Relaxed crystal structures

CdZn15Nb8N24 (P1), relaxed in r2SCANh:
{"group": "P1", "cell": {"a": 7.881, "b": 9.825, "c": 7.878, "alpha": 90.05, "beta": 94.02, "gamma": 90.07}, "sites": [["Cd", "1a", 0.1704, 0.6729, 0.8296], ["Zn", "1a", 0.0815, 0.3285, 0.4188], ["Zn", "1a", 0.1708, 0.3283, 0.8312], ["Zn", "1a", 0.0796, 0.671, 0.4114], ["Zn", "1a", 0.9181, 0.1713, 0.0809], ["Zn", "1a", 0.8263, 0.8308, 0.6651], ["Zn", "1a", 0.9159, 0.8318, 0.0836], ["Zn", "1a", 0.8308, 0.1715, 0.6691], ["Zn", "1a", 0.6708, 0.6706, 0.3311], ["Zn", "1a", 0.5815, 0.3283, 0.9189], ["Zn", "1a", 0.6694, 0.3258, 0.3315], ["Zn", "1a", 0.5882, 0.6712, 0.9201], ["Zn", "1a", 0.4176, 0.1708, 0.5811], ["Zn", "1a", 0.3339, 0.8313, 0.1724], ["Zn", "1a", 0.4212, 0.8315, 0.5782], ["Zn", "1a", 0.3307, 0.1711, 0.1682], ["Nb", "1a", 0.0809, 0.0006, 0.4087], ["Nb", "1a", 0.1577, 0.0046, 0.8305], ["Nb", "1a", 0.8286, 0.4981, 0.6576], ["Nb", "1a", 0.9094, 0.4969, 0.0821], ["Nb", "1a", 0.5793, 0.0002, 0.9092], ["Nb", "1a", 0.6603, 0.0017, 0.3305], ["Nb", "1a", 0.3356, 0.4977, 0.1643], ["Nb", "1a", 0.4128, 0.4977, 0.5793], ["N", "1a", 0.2568, 0.0001, 0.6027], ["N", "1a", 0.854, 0.0017, 0.5067], ["N", "1a", 0.1047, 0.1594, 0.2744], ["N", "1a", 0.012, 0.8544, 0.8559], ["N", "1a", 0.1053, 0.8423, 0.2729], ["N", "1a", 0.0242, 0.1629, 0.855], ["N", "1a", -0.0008, 0.489, 0.8534], ["N", "1a", 0.6035, 0.4999, 0.759], ["N", "1a", 0.8581, 0.6595, 0.5268], ["N", "1a", 0.7736, 0.339, 0.1066], ["N", "1a", 0.8549, 0.3396, 0.5239], ["N", "1a", 0.7799, 0.6588, 0.1062], ["N", "1a", 0.7556, 0.0018, 0.1028], ["N", "1a", 0.3523, 0.0003, 0.0074], ["N", "1a", 0.6043, 0.1589, 0.7746], ["N", "1a", 0.5298, 0.8412, 0.3547], ["N", "1a", 0.6024, 0.8406, 0.7752], ["N", "1a", 0.523, 0.1586, 0.3553], ["N", "1a", 0.5145, 0.4957, 0.3559], ["N", "1a", 0.1051, 0.4982, 0.256], ["N", "1a", 0.3715, 0.6588, 0.0407], ["N", "1a", 0.2744, 0.3404, 0.6043], ["N", "1a", 0.3563, 0.3409, 0.0251], ["N", "1a", 0.2838, 0.6595, 0.5833]]}

Zn16Nb7AsN24 (Pm), relaxed in r2SCANh:
{"group": "Pm", "cell": {"a": 7.818, "b": 9.743, "c": 7.819, "beta": 93.82}, "sites": [["Zn", "2c", 0, 0.1708, 0], ["Zn", "2c", 0.0896, 0.1751, 0.4125], ["Zn", "2c", 0.245, 0.3318, 0.7448], ["Zn", "2c", 0.3338, 0.3309, 0.1647], ["Zn", "2c", 0.5021, 0.1719, 0.4999], ["Zn", "2c", 0.5869, 0.1731, 0.9121], ["Zn", "2c", 0.7545, 0.3312, 0.2517], ["Zn", "2c", 0.84, 0.333, 0.6604], ["Nb", "1a", 0.2514, 0, 0.7405], ["Nb", "1a", 0.3297, 0, 0.1625], ["Nb", "1a", 0.7513, 0, 0.2412], ["Nb", "1a", 0.8297, 0, 0.662], ["Nb", "1b", 0.4936, 0.5, 0.4877], ["Nb", "1b", 0.576, 0.5, 0.9119], ["Nb", "1b", 0.9986, 0.5, 0.9977], ["As", "1b", 0.0744, 0.5, 0.4146], ["N", "1a", 0.0233, 0, 0.8398], ["N", "1a", 0.4294, 0, 0.9342], ["N", "1a", 0.5237, 0, 0.3409], ["N", "1a", 0.9297, 0, 0.4349], ["N", "1b", 0.17, 0.5, 0.2051], ["N", "1b", 0.2549, 0.5, 0.5756], ["N", "1b", 0.6699, 0.5, 0.6814], ["N", "1b", 0.7702, 0.5, 0.0893], ["N", "2c", 0.0228, 0.3423, 0.8595], ["N", "2c", 0.1941, 0.1594, 0.1855], ["N", "2c", 0.2752, 0.1603, 0.606], ["N", "2c", 0.4379, 0.342, 0.9344], ["N", "2c", 0.5247, 0.3413, 0.3537], ["N", "2c", 0.6965, 0.1617, 0.6854], ["N", "2c", 0.7731, 0.1606, 0.1066], ["N", "2c", 0.9509, 0.3481, 0.4348]]}

CaZn15Nb8N24 (P1), relaxed in r2SCANh:
{"group": "P1", "cell": {"a": 7.89, "b": 9.87, "c": 7.878, "alpha": 89.99, "beta": 94.51, "gamma": 90.18}, "sites": [["Ca", "1a", 0.1613, 0.6768, 0.8168], ["Zn", "1a", 0.0811, 0.3281, 0.4183], ["Zn", "1a", 0.1712, 0.3314, 0.8303], ["Zn", "1a", 0.0818, 0.6701, 0.407], ["Zn", "1a", 0.9171, 0.1725, 0.0802], ["Zn", "1a", 0.8241, 0.8341, 0.6663], ["Zn", "1a", 0.9138, 0.8341, 0.0838], ["Zn", "1a", 0.8295, 0.1726, 0.669], ["Zn", "1a", 0.6741, 0.6711, 0.3325], ["Zn", "1a", 0.5804, 0.3277, 0.9185], ["Zn", "1a", 0.6691, 0.3245, 0.331], ["Zn", "1a", 0.5862, 0.6707, 0.921], ["Zn", "1a", 0.4158, 0.1711, 0.5805], ["Zn", "1a", 0.3337, 0.8302, 0.1709], ["Zn", "1a", 0.423, 0.8322, 0.5749], ["Zn", "1a", 0.3298, 0.1719, 0.168], ["Nb", "1a", 0.0803, 0.0006, 0.4079], ["Nb", "1a", 0.1552, 0.0114, 0.8309], ["Nb", "1a", 0.827, 0.4964, 0.6578], ["Nb", "1a", 0.9073, 0.4959, 0.0826], ["Nb", "1a", 0.5778, 0.0006, 0.9087], ["Nb", "1a", 0.6597, 0.0027, 0.3301], ["Nb", "1a", 0.3369, 0.4978, 0.1645], ["Nb", "1a", 0.4163, 0.4966, 0.5756], ["N", "1a", 0.2557, -0.0004, 0.6032], ["N", "1a", 0.8541, 0.0029, 0.5065], ["N", "1a", 0.1048, 0.1592, 0.2745], ["N", "1a", 0.0083, 0.8662, 0.8583], ["N", "1a", 0.1059, 0.8428, 0.2725], ["N", "1a", 0.0231, 0.1694, 0.8556], ["N", "1a", -0.0045, 0.4882, 0.855], ["N", "1a", 0.6041, 0.5, 0.76], ["N", "1a", 0.8673, 0.6607, 0.5353], ["N", "1a", 0.7723, 0.3383, 0.1074], ["N", "1a", 0.8557, 0.3395, 0.5235], ["N", "1a", 0.7812, 0.6595, 0.1069], ["N", "1a", 0.7545, 0.0033, 0.1032], ["N", "1a", 0.3523, 0.0011, 0.0077], ["N", "1a", 0.6037, 0.1587, 0.7746], ["N", "1a", 0.5324, 0.8409, 0.3532], ["N", "1a", 0.601, 0.8405, 0.7762], ["N", "1a", 0.5222, 0.1583, 0.3562], ["N", "1a", 0.5206, 0.4952, 0.3546], ["N", "1a", 0.1052, 0.4972, 0.2544], ["N", "1a", 0.3688, 0.6569, 0.0399], ["N", "1a", 0.2746, 0.3412, 0.6034], ["N", "1a", 0.3571, 0.3416, 0.0253], ["N", "1a", 0.2922, 0.6578, 0.5729]]}

Zn16Nb7SbN24 (Pm), relaxed in r2SCANh:
{"group": "Pm", "cell": {"a": 7.849, "b": 9.799, "c": 7.855, "beta": 93.89}, "sites": [["Zn", "2c", 0, 0.1693, 0], ["Zn", "2c", 0.087, 0.1712, 0.4121], ["Zn", "2c", 0.2516, 0.3274, 0.7495], ["Zn", "2c", 0.3374, 0.3286, 0.1623], ["Zn", "2c", 0.4996, 0.1709, 0.4985], ["Zn", "2c", 0.5874, 0.1707, 0.9118], ["Zn", "2c", 0.7501, 0.3292, 0.2486], ["Zn", "2c", 0.8366, 0.3276, 0.6612], ["Nb", "1a", 0.2494, 0, 0.7399], ["Nb", "1a", 0.3283, 0, 0.1618], ["Nb", "1a", 0.7497, 0, 0.2404], ["Nb", "1a", 0.8276, 0, 0.6612], ["Nb", "1b", 0.0788, 0.5, 0.4144], ["Nb", "1b", 0.5014, 0.5, 0.4911], ["Nb", "1b", 0.5783, 0.5, 0.9109], ["Sb", "1b", 0.003, 0.5, 0.9861], ["N", "1a", 0.0215, 0, 0.8378], ["N", "1a", 0.4262, 0, 0.9339], ["N", "1a", 0.5222, 0, 0.3386], ["N", "1a", 0.9268, 0, 0.4341], ["N", "1b", 0.1778, 0.5, 0.1847], ["N", "1b", 0.2737, 0.5, 0.5892], ["N", "1b", 0.6784, 0.5, 0.6855], ["N", "1b", 0.7746, 0.5, 0.0894], ["N", "2c", 0.024, 0.3337, 0.8516], ["N", "2c", 0.1939, 0.1592, 0.1863], ["N", "2c", 0.2737, 0.159, 0.6048], ["N", "2c", 0.4444, 0.3407, 0.9364], ["N", "2c", 0.5234, 0.3412, 0.3557], ["N", "2c", 0.6923, 0.1589, 0.6847], ["N", "2c", 0.7729, 0.1593, 0.1059], ["N", "2c", 0.9433, 0.3412, 0.4348]]}

Zn16TaNb7N24 (Pm), relaxed in r2SCANh:
{"group": "Pm", "cell": {"a": 7.847, "b": 9.784, "c": 7.848, "beta": 94.02}, "sites": [["Zn", "2c", 0, 0.1714, 0], ["Zn", "2c", 0.088, 0.1713, 0.4124], ["Zn", "2c", 0.2501, 0.3289, 0.7498], ["Zn", "2c", 0.3374, 0.3289, 0.1629], ["Zn", "2c", 0.4997, 0.1713, 0.4993], ["Zn", "2c", 0.5876, 0.1714, 0.9123], ["Zn", "2c", 0.7501, 0.3289, 0.2501], ["Zn", "2c", 0.8375, 0.3289, 0.6627], ["Ta", "1a", 0.3377, 0, 0.1705], ["Nb", "1a", 0.2592, 0, 0.7496], ["Nb", "1a", 0.7593, 0, 0.2504], ["Nb", "1a", 0.8375, 0, 0.6716], ["Nb", "1b", 0.0092, 0.5, 0], ["Nb", "1b", 0.0876, 0.5, 0.4217], ["Nb", "1b", 0.5092, 0.5, 0.5001], ["Nb", "1b", 0.5875, 0.5, 0.9216], ["N", "1a", 0.0649, 0, 0.573], ["N", "1a", 0.161, 0, 0.978], ["N", "1a", 0.5641, 0, 0.0733], ["N", "1a", 0.6607, 0, 0.4775], ["N", "1b", 0.315, 0.5, 0.323], ["N", "1b", 0.4104, 0.5, 0.7274], ["N", "1b", 0.8149, 0.5, 0.823], ["N", "1b", 0.9105, 0.5, 0.2274], ["N", "2c", 0.0636, 0.3406, 0.5563], ["N", "2c", 0.1438, 0.3406, 0.976], ["N", "2c", 0.3137, 0.1597, 0.3062], ["N", "2c", 0.3939, 0.1593, 0.726], ["N", "2c", 0.5638, 0.3406, 0.0563], ["N", "2c", 0.6439, 0.3406, 0.4763], ["N", "2c", 0.8137, 0.1594, 0.8064], ["N", "2c", 0.8937, 0.1594, 0.2261]]}

HgZn15Nb8N24 (P1), relaxed in r2SCANh:
{"group": "P1", "cell": {"a": 7.888, "b": 9.824, "c": 7.886, "alpha": 90.09, "beta": 93.84, "gamma": 90.08}, "sites": [["Hg", "1a", 0.1776, 0.6759, 0.8327], ["Zn", "1a", 0.0814, 0.3285, 0.419], ["Zn", "1a", 0.1712, 0.3278, 0.8316], ["Zn", "1a", 0.0775, 0.6711, 0.4101], ["Zn", "1a", 0.9182, 0.1711, 0.081], ["Zn", "1a", 0.8251, 0.8301, 0.6633], ["Zn", "1a", 0.9154, 0.8316, 0.0844], ["Zn", "1a", 0.8311, 0.1713, 0.6695], ["Zn", "1a", 0.6699, 0.6699, 0.3305], ["Zn", "1a", 0.5821, 0.3284, 0.9192], ["Zn", "1a", 0.6699, 0.3251, 0.3318], ["Zn", "1a", 0.5914, 0.6713, 0.9199], ["Zn", "1a", 0.4177, 0.1706, 0.5814], ["Zn", "1a", 0.3345, 0.8326, 0.1743], ["Zn", "1a", 0.4212, 0.8322, 0.5781], ["Zn", "1a", 0.3308, 0.1707, 0.1682], ["Nb", "1a", 0.0807, 0.0008, 0.4087], ["Nb", "1a", 0.1577, 0.0037, 0.8303], ["Nb", "1a", 0.8283, 0.498, 0.6572], ["Nb", "1a", 0.9102, 0.4964, 0.0817], ["Nb", "1a", 0.5791, 0.0001, 0.9092], ["Nb", "1a", 0.6606, 0.0018, 0.3304], ["Nb", "1a", 0.3362, 0.4967, 0.1658], ["Nb", "1a", 0.4123, 0.4973, 0.5804], ["N", "1a", 0.2562, 0.0001, 0.6023], ["N", "1a", 0.8537, 0.0018, 0.5063], ["N", "1a", 0.1044, 0.1594, 0.2742], ["N", "1a", 0.0077, 0.8551, 0.8553], ["N", "1a", 0.1049, 0.8427, 0.2722], ["N", "1a", 0.0247, 0.1618, 0.8548], ["N", "1a", -0.0029, 0.4856, 0.8525], ["N", "1a", 0.603, 0.5, 0.759], ["N", "1a", 0.8563, 0.6592, 0.525], ["N", "1a", 0.7736, 0.3388, 0.1068], ["N", "1a", 0.8545, 0.3392, 0.5238], ["N", "1a", 0.7809, 0.6583, 0.1063], ["N", "1a", 0.755, 0.0018, 0.1023], ["N", "1a", 0.3517, 0.0001, 0.007], ["N", "1a", 0.6041, 0.1587, 0.7746], ["N", "1a", 0.5304, 0.8414, 0.355], ["N", "1a", 0.6017, 0.8406, 0.7747], ["N", "1a", 0.5226, 0.1583, 0.3552], ["N", "1a", 0.514, 0.4939, 0.3572], ["N", "1a", 0.1053, 0.4977, 0.2557], ["N", "1a", 0.3784, 0.6594, 0.0466], ["N", "1a", 0.2739, 0.3399, 0.6043], ["N", "1a", 0.3563, 0.3406, 0.0252], ["N", "1a", 0.2833, 0.66, 0.5778]]}

MgZn15Nb8N24 (P1), relaxed in r2SCANh:
{"group": "P1", "cell": {"a": 7.854, "b": 9.801, "c": 7.851, "alpha": 90, "beta": 94.22, "gamma": 90.01}, "sites": [["Mg", "1a", 0.1647, 0.6708, 0.8273], ["Zn", "1a", 0.081, 0.3286, 0.4183], ["Zn", "1a", 0.1685, 0.3296, 0.8308], ["Zn", "1a", 0.0819, 0.6707, 0.4164], ["Zn", "1a", 0.9179, 0.1714, 0.0809], ["Zn", "1a", 0.8302, 0.8302, 0.6687], ["Zn", "1a", 0.9177, 0.83, 0.081], ["Zn", "1a", 0.8306, 0.1713, 0.6683], ["Zn", "1a", 0.6698, 0.6714, 0.3317], ["Zn", "1a", 0.5806, 0.3284, 0.9183], ["Zn", "1a", 0.6682, 0.3282, 0.3309], ["Zn", "1a", 0.5807, 0.6708, 0.919], ["Zn", "1a", 0.4178, 0.1712, 0.5808], ["Zn", "1a", 0.3312, 0.8285, 0.168], ["Zn", "1a", 0.4192, 0.8292, 0.5798], ["Zn", "1a", 0.3307, 0.1712, 0.1684], ["Nb", "1a", 0.0809, 0, 0.409], ["Nb", "1a", 0.1587, 0.0027, 0.8309], ["Nb", "1a", 0.83, 0.4991, 0.6592], ["Nb", "1a", 0.9084, 0.4993, 0.0814], ["Nb", "1a", 0.5805, 0.0001, 0.9092], ["Nb", "1a", 0.6593, 0.0004, 0.3308], ["Nb", "1a", 0.3317, 0.4996, 0.1599], ["Nb", "1a", 0.4108, 0.4994, 0.5796], ["N", "1a", 0.2579, 0.0002, 0.6036], ["N", "1a", 0.8538, 0.0004, 0.5079], ["N", "1a", 0.1049, 0.1593, 0.2747], ["N", "1a", 0.0237, 0.8454, 0.8555], ["N", "1a", 0.1053, 0.8408, 0.2745], ["N", "1a", 0.0241, 0.1618, 0.8552], ["N", "1a", 0.0061, 0.4994, 0.8542], ["N", "1a", 0.6039, 0.4998, 0.7586], ["N", "1a", 0.8577, 0.6596, 0.5273], ["N", "1a", 0.774, 0.3401, 0.1054], ["N", "1a", 0.8551, 0.3403, 0.5245], ["N", "1a", 0.7756, 0.6596, 0.1054], ["N", "1a", 0.7577, 0.0005, 0.1037], ["N", "1a", 0.3538, 0.0003, 0.0081], ["N", "1a", 0.6048, 0.1592, 0.7747], ["N", "1a", 0.526, 0.8406, 0.3545], ["N", "1a", 0.6046, 0.8404, 0.7753], ["N", "1a", 0.5244, 0.1593, 0.3552], ["N", "1a", 0.5106, 0.4997, 0.3534], ["N", "1a", 0.1036, 0.4993, 0.2575], ["N", "1a", 0.355, 0.6582, 0.0259], ["N", "1a", 0.2748, 0.3408, 0.6046], ["N", "1a", 0.3552, 0.3406, 0.0249], ["N", "1a", 0.2782, 0.6588, 0.6004]]}

Zn16Nb7PN24 (Pm), relaxed in r2SCANh:
{"group": "Pm", "cell": {"a": 7.785, "b": 9.708, "c": 7.793, "beta": 93.78}, "sites": [["Zn", "2c", 0, 0.1711, 0], ["Zn", "2c", 0.09, 0.1797, 0.4128], ["Zn", "2c", 0.242, 0.3343, 0.7418], ["Zn", "2c", 0.3317, 0.3321, 0.1662], ["Zn", "2c", 0.5032, 0.1724, 0.5004], ["Zn", "2c", 0.5872, 0.1745, 0.9125], ["Zn", "2c", 0.7582, 0.3336, 0.2545], ["Zn", "2c", 0.8422, 0.3367, 0.6574], ["Nb", "1a", 0.2524, 0, 0.7403], ["Nb", "1a", 0.3301, 0, 0.1631], ["Nb", "1a", 0.7526, 0, 0.2423], ["Nb", "1a", 0.8306, 0, 0.6625], ["Nb", "1b", 0.487, 0.5, 0.4857], ["Nb", "1b", 0.5744, 0.5, 0.9107], ["Nb", "1b", 0.9992, 0.5, 0.0028], ["P", "1b", 0.0751, 0.5, 0.4144], ["N", "1a", 0.0244, 0, 0.841], ["N", "1a", 0.4311, 0, 0.9343], ["N", "1a", 0.5244, 0, 0.3423], ["N", "1a", 0.9321, 0, 0.436], ["N", "1b", 0.1631, 0.5, 0.2196], ["N", "1b", 0.242, 0.5, 0.5641], ["N", "1b", 0.6656, 0.5, 0.6783], ["N", "1b", 0.7684, 0.5, 0.0885], ["N", "2c", 0.022, 0.3434, 0.8612], ["N", "2c", 0.1938, 0.1596, 0.186], ["N", "2c", 0.2752, 0.1614, 0.6061], ["N", "2c", 0.4343, 0.3425, 0.9339], ["N", "2c", 0.5255, 0.3415, 0.3527], ["N", "2c", 0.6988, 0.1636, 0.6852], ["N", "2c", 0.7734, 0.1619, 0.1084], ["N", "2c", 0.9599, 0.3595, 0.4334]]}
